Relaxed structures: P41212 SiO2(101) on I222 Ag2BaSnSe4(010)

3 cells of SiO2(101) on 2 of Ag2BaSnSe4(010), with [10-1] along [001]; the film is strained by −1.3% and −3.9% in the plane and −0.1% along its normal. The learned potential PET-MAD placed the film on the substrate, for up to three pairs of terminations. DFT then relaxed up to 6 Å on each side of the interface, with the rest of the substrate held and the rest of the film rigid, and the same atoms of each slab alone.

The interface (24 Ag, 12 Ba, 120 O, 48 Se, 60 Si and 12 Sn atoms), relaxed in r2SCAN+rVV10:
276
Lattice="0 8.3494 0 -14.2779 0 0 0 0 56" pbc="T T F"
Se -8.528 1.61 6.892
Se -1.389 1.61 6.892
Se -12.883 6.733 6.898
Se -5.744 6.733 6.898
Sn -14.273 0.002 8.258
Sn -7.134 0.002 8.258
Ag -10.54 1.453 8.433
Ag -3.401 1.453 8.433
Ag -10.865 6.893 8.431
Ag -3.726 6.893 8.431
Ba -7.138 4.172 8.543
Ba 0.001 4.172 8.543
Se -12.731 1.433 9.754
Se -5.592 1.433 9.754
Se -8.678 6.924 9.76
Se -1.539 6.924 9.76
Se -9.234 2.707 10.714
Se -2.095 2.707 10.714
Se -12.181 5.639 10.714
Se -5.042 5.639 10.714
Ba -10.708 0 12.17
Ba -3.57 0 12.17
Ag -7.139 2.683 12.17
Ag 0 2.683 12.17
Sn -10.708 4.175 12.17
Sn -3.57 4.175 12.17
Ag -7.139 5.667 12.17
Ag 0 5.667 12.17
Se -12.173 2.722 13.648
Se -5.034 2.722 13.648
Se -9.244 5.627 13.648
Se -2.105 5.627 13.648
Se -8.604 1.453 14.43
Se -1.465 1.453 14.43
Se -12.813 6.897 14.43
Se -5.674 6.897 14.43
Sn -7.139 0 15.909
Sn 0 0 15.909
Ag -10.708 1.492 15.909
Ag -3.57 1.492 15.909
Ba -7.139 4.175 15.909
Ba 0 4.175 15.909
Ag -10.708 6.858 15.909
Ag -3.57 6.858 15.909
Se -12.813 1.453 17.387
Se -5.674 1.453 17.387
Se -8.604 6.897 17.387
Se -1.465 6.897 17.387
Se -9.244 2.722 18.17
Se -2.105 2.722 18.17
Se -12.173 5.627 18.17
Se -5.034 5.627 18.17
Ba -10.708 0 19.648
Ba -3.57 0 19.648
Ag -7.139 2.683 19.648
Ag 0 2.683 19.648
Sn -10.708 4.175 19.648
Sn -3.57 4.175 19.648
Ag -7.139 5.667 19.648
Ag 0 5.667 19.648
Se -12.173 2.722 21.127
Se -5.034 2.722 21.127
Se -9.244 5.627 21.127
Se -2.105 5.627 21.127
Se -8.604 1.453 21.909
Se -1.465 1.453 21.909
Se -12.813 6.897 21.909
Se -5.674 6.897 21.909
Sn -14.257 0.028 23.364
Ag -10.684 1.369 23.449
Ag -3.555 1.509 23.41
Ba -14.218 4.166 23.352
Ba -7.14 4.163 23.408
Ag -10.735 6.693 23.397
Ag -3.641 6.891 23.423
Sn -7.143 8.342 23.407
Se -5.691 1.519 24.843
Se -8.606 6.803 24.826
Se -1.501 6.98 24.761
Se -12.791 1.375 24.939
Se -2.141 2.954 25.534
Se -11.757 5.031 25.574
Se -5.333 5.874 25.745
Se -9.211 2.221 25.916
Ag -14.001 5.722 26.578
Sn -3.27 4.856 26.771
Ba -10.807 7.834 27.034
Ag -7.326 1.619 27.34
Ba -3.555 0.586 27.447
Ag -0.532 2.955 27.605
Sn -10.815 3.364 27.584
Ag -6.675 4.515 27.558
Se -1.781 6.316 28.069
Se -8.969 5.055 28.55
O -5.852 1.005 28.691
O -10.884 1.504 28.81
Se -4.448 3.674 28.785
Se -13.043 4.385 28.84
O -1.559 1.365 28.869
Si -5.86 0.732 30.251
Si -10.708 0.937 30.308
Si -1.148 0.923 30.327
O -11.175 7.701 30.306
O -6.314 7.527 30.396
O -1.409 7.676 30.502
O -13.861 1.209 30.71
O -9.156 0.92 30.773
O -4.33 0.93 30.807
Si -4.293 4.651 30.835
Si -9.089 4.841 30.816
Si -13.693 4.769 30.998
O -0.992 5.07 31.064
O -10.634 5.184 31.123
O -3.39 5.967 31.11
O -5.821 5.052 31.176
O -6.752 1.661 31.266
O -8.703 3.423 31.445
Si -1.847 6.416 31.376
Si -11.422 6.565 31.448
O -1.951 1.691 31.53
O -11.483 1.755 31.471
O -8.199 6.017 31.463
O -12.978 6.144 31.488
Si -6.629 6.412 31.488
Si -8.279 1.883 31.73
O -3.886 3.438 31.813
Si -3.511 1.859 31.854
Si -13.037 1.959 31.869
O -13.342 3.546 31.978
O -1.592 6.906 32.897
O -6.238 7.017 32.924
O -10.957 7.086 32.9
O -13.325 1.375 33.348
O -8.533 1.534 33.296
O -3.823 1.373 33.359
O -6.332 4.847 34.377
O -1.549 4.834 34.386
O -11.088 4.857 34.371
Si -10.706 6.426 34.357
Si -5.944 6.409 34.379
Si -1.197 6.402 34.365
Si -13.727 1.899 34.825
Si -8.968 1.899 34.825
Si -4.208 1.899 34.825
O -13.918 6.605 34.761
O -9.159 6.605 34.761
O -4.4 6.605 34.761
O -10.52 2.32 34.9
O -5.761 2.32 34.9
O -1.002 2.32 34.9
O -12.9 3.197 35.308
O -8.14 3.197 35.308
O -3.381 3.197 35.308
Si -11.348 3.618 35.384
Si -6.588 3.618 35.384
Si -1.829 3.618 35.384
O -11.537 7.261 35.45
O -6.778 7.261 35.45
O -2.019 7.261 35.45
O -13.465 0.671 35.83
O -8.706 0.671 35.83
O -3.947 0.671 35.83
Si -13.085 7.457 35.849
Si -8.326 7.457 35.849
Si -3.567 7.457 35.849
O -10.96 4.092 36.876
O -6.201 4.092 36.876
O -1.442 4.092 36.876
O -13.341 6.909 37.342
O -8.581 6.909 37.342
O -3.822 6.909 37.342
O -11.087 1.982 38.388
O -6.327 1.982 38.388
O -1.568 1.982 38.388
Si -10.706 3.545 38.37
Si -5.947 3.545 38.37
Si -1.188 3.545 38.37
O -13.918 3.741 38.77
O -9.159 3.741 38.77
O -4.4 3.741 38.77
Si -13.727 7.384 38.834
Si -8.968 7.384 38.834
Si -4.208 7.384 38.834
O -10.52 7.805 38.909
O -5.761 7.805 38.909
O -1.002 7.805 38.909
O -12.9 0.333 39.317
O -8.14 0.333 39.317
O -3.381 0.333 39.317
Si -11.348 0.754 39.393
Si -6.588 0.754 39.393
Si -1.829 0.754 39.393
O -11.537 4.397 39.459
O -6.778 4.397 39.459
O -2.019 4.397 39.459
O -13.465 6.157 39.839
O -8.706 6.157 39.839
O -3.947 6.157 39.839
Si -13.085 4.593 39.858
Si -8.326 4.593 39.858
Si -3.567 4.593 39.858
O -10.96 1.228 40.885
O -6.201 1.228 40.885
O -1.442 1.228 40.885
O -13.341 4.044 41.351
O -8.581 4.044 41.351
O -3.822 4.044 41.351
Si -10.706 0.681 42.379
Si -5.947 0.681 42.379
Si -1.188 0.681 42.379
O -11.087 7.467 42.397
O -6.327 7.467 42.397
O -1.568 7.467 42.397
O -13.918 0.876 42.779
O -9.159 0.876 42.779
O -4.4 0.876 42.779
Si -13.727 4.52 42.843
Si -8.968 4.52 42.843
Si -4.208 4.52 42.843
O -10.52 4.941 42.918
O -5.761 4.941 42.918
O -1.002 4.941 42.918
O -12.9 5.818 43.326
O -8.14 5.818 43.326
O -3.381 5.818 43.326
Si -11.348 6.239 43.402
Si -6.588 6.239 43.402
Si -1.829 6.239 43.402
O -11.537 1.533 43.468
O -6.778 1.533 43.468
O -2.019 1.533 43.468
Si -13.086 1.725 43.865
Si -8.327 1.725 43.865
Si -3.568 1.725 43.865
O -13.464 3.296 43.871
O -8.705 3.296 43.871
O -3.946 3.296 43.871
O -10.926 6.691 44.872
O -6.167 6.691 44.872
O -1.407 6.691 44.872
O -13.32 1.218 45.387
O -8.56 1.218 45.387
O -3.801 1.218 45.387
Si -10.445 6.456 46.384
Si -5.685 6.456 46.384
Si -0.926 6.456 46.384
O -13.642 6.714 46.508
O -8.883 6.714 46.508
O -4.123 6.714 46.508
O -10.744 4.819 46.667
O -5.985 4.819 46.667
O -1.225 4.819 46.667
Si -13.582 1.624 46.919
Si -8.823 1.624 46.919
Si -4.064 1.624 46.919
Si -11.279 3.425 47.037
Si -6.52 3.425 47.037
Si -1.76 3.425 47.037
O -10.377 2.149 47.071
O -5.617 2.149 47.071
O -0.858 2.149 47.071
O -12.796 3.073 47.2
O -8.036 3.073 47.2
O -3.277 3.073 47.2
O -11.293 7.337 47.388
O -6.533 7.337 47.388
O -1.774 7.337 47.388
Si -12.861 7.218 47.914
Si -8.102 7.218 47.914
Si -3.342 7.218 47.914
O -13.26 0.512 47.977
O -8.501 0.512 47.977
O -3.741 0.512 47.977
O -13.136 6.3 49.112
O -8.377 6.3 49.112
O -3.618 6.3 49.112

The strained slab of P41212 SiO2(101) alone (120 O and 60 Si atoms), relaxed in r2SCAN+rVV10:
180
Lattice="0 8.3494 0 -14.2779 0 0 0 0 33.6" pbc="T T F"
O -5.934 1.985 7.01
O -10.786 1.822 7.286
O -0.135 2.907 7.866
Si -5.521 1.047 8.142
O -5.767 7.722 8.067
O -0.997 8.075 8.134
O -10.771 7.518 8.155
Si -10.32 0.786 8.32
O -12.457 5.389 8.3
Si -0.431 1.319 8.485
O -3.892 1.102 8.554
Si -13.588 4.199 8.624
O -7.646 5.883 8.63
O -2.821 6.187 8.578
O -8.69 0.688 8.673
O -13.217 0.877 8.818
Si -8.581 4.651 8.882
O -10.081 5.003 8.941
Si -3.714 4.953 8.928
O -5.242 5.24 8.92
O -0.516 5.293 8.896
Si -11.216 6.224 8.97
Si -6.219 6.576 9.042
Si -1.288 6.725 9.012
O -8.063 3.266 9.306
O -3.257 3.563 9.429
O -6.289 1.363 9.607
O -1.528 1.685 9.629
Si -7.864 1.637 9.654
Si -3.121 1.905 9.673
O -12.788 3.366 9.779
O -10.886 1.275 9.861
Si -12.393 1.772 9.893
O -11.204 6.698 10.553
O -6.234 6.942 10.614
O -1.403 7.04 10.606
O -3.703 1.526 11.116
O -13.172 1.317 11.231
O -8.415 1.464 11.157
O -6.327 4.846 12.128
O -1.601 4.865 12.125
Si -10.74 6.399 12.087
Si -5.959 6.416 12.121
Si -1.183 6.432 12.102
O -11.03 4.823 12.165
O -13.922 6.605 12.525
O -9.163 6.605 12.525
O -4.403 6.605 12.525
Si -13.731 1.9 12.59
Si -8.972 1.9 12.59
Si -4.212 1.9 12.59
O -10.524 2.32 12.664
O -5.765 2.32 12.664
O -1.005 2.32 12.664
O -12.903 3.198 13.072
O -8.144 3.198 13.072
O -3.385 3.198 13.072
Si -11.351 3.618 13.149
Si -6.592 3.618 13.149
Si -1.833 3.618 13.149
O -11.541 7.262 13.214
O -6.782 7.262 13.214
O -2.023 7.262 13.214
O -13.469 0.672 13.595
O -8.71 0.672 13.595
O -3.95 0.672 13.595
Si -13.089 7.457 13.613
Si -8.33 7.457 13.613
Si -3.57 7.457 13.613
O -10.964 4.093 14.64
O -6.205 4.093 14.64
O -1.445 4.093 14.64
O -13.344 6.909 15.107
O -8.585 6.909 15.107
O -3.826 6.909 15.107
Si -10.71 3.546 16.134
Si -5.951 3.546 16.134
Si -1.192 3.546 16.134
O -11.09 1.982 16.153
O -6.331 1.982 16.153
O -1.572 1.982 16.153
O -13.922 3.741 16.534
O -9.163 3.741 16.534
O -4.403 3.741 16.534
Si -13.731 7.385 16.599
Si -8.972 7.385 16.599
Si -4.212 7.385 16.599
O -10.524 7.805 16.673
O -5.765 7.805 16.673
O -1.005 7.805 16.673
O -12.903 0.334 17.081
O -8.144 0.334 17.081
O -3.385 0.334 17.081
Si -11.351 0.754 17.157
Si -6.592 0.754 17.157
Si -1.833 0.754 17.157
O -11.541 4.398 17.223
O -6.782 4.398 17.223
O -2.023 4.398 17.223
Si -13.089 4.593 17.622
Si -8.33 4.593 17.622
Si -3.57 4.593 17.622
O -13.469 6.157 17.604
O -8.71 6.157 17.604
O -3.95 6.157 17.604
O -10.964 1.229 18.649
O -6.205 1.229 18.649
O -1.445 1.229 18.649
O -13.344 4.045 19.116
O -8.585 4.045 19.116
O -3.826 4.045 19.116
Si -10.71 0.681 20.143
Si -5.951 0.681 20.143
Si -1.192 0.681 20.143
O -11.09 7.467 20.162
O -6.331 7.467 20.162
O -1.572 7.467 20.162
O -13.922 0.877 20.543
O -9.163 0.877 20.543
O -4.403 0.877 20.543
Si -13.731 4.521 20.608
Si -8.972 4.521 20.608
Si -4.212 4.521 20.608
O -10.524 4.941 20.682
O -5.765 4.941 20.682
O -1.005 4.941 20.682
O -12.903 5.819 21.09
O -8.144 5.819 21.09
O -3.385 5.819 21.09
O -11.541 1.533 21.232
O -6.782 1.533 21.232
O -2.023 1.533 21.232
Si -11.351 6.239 21.166
Si -6.592 6.239 21.166
Si -1.833 6.239 21.166
Si -13.09 1.726 21.63
Si -8.331 1.726 21.63
Si -3.572 1.726 21.63
O -13.468 3.296 21.635
O -8.709 3.296 21.635
O -3.949 3.296 21.635
O -10.93 6.692 22.636
O -6.171 6.692 22.636
O -1.411 6.692 22.636
O -13.323 1.219 23.151
O -8.564 1.219 23.151
O -3.805 1.219 23.151
Si -10.448 6.456 24.148
Si -5.689 6.456 24.148
Si -0.93 6.456 24.148
O -13.646 6.714 24.272
O -8.886 6.714 24.272
O -4.127 6.714 24.272
O -10.748 4.819 24.431
O -5.988 4.819 24.431
O -1.229 4.819 24.431
Si -13.586 1.625 24.683
Si -8.827 1.625 24.683
Si -4.067 1.625 24.683
O -10.38 2.15 24.835
O -5.621 2.15 24.835
O -0.862 2.15 24.835
Si -11.283 3.426 24.801
Si -6.524 3.426 24.801
Si -1.764 3.426 24.801
O -12.8 3.074 24.965
O -8.04 3.074 24.965
O -3.281 3.074 24.965
O -11.296 7.337 25.153
O -6.537 7.337 25.153
O -1.778 7.337 25.153
O -13.264 0.513 25.741
O -8.504 0.513 25.741
O -3.745 0.513 25.741
Si -12.865 7.219 25.678
Si -8.105 7.219 25.678
Si -3.346 7.219 25.678
O -13.14 6.301 26.876
O -8.381 6.301 26.876
O -3.621 6.301 26.876
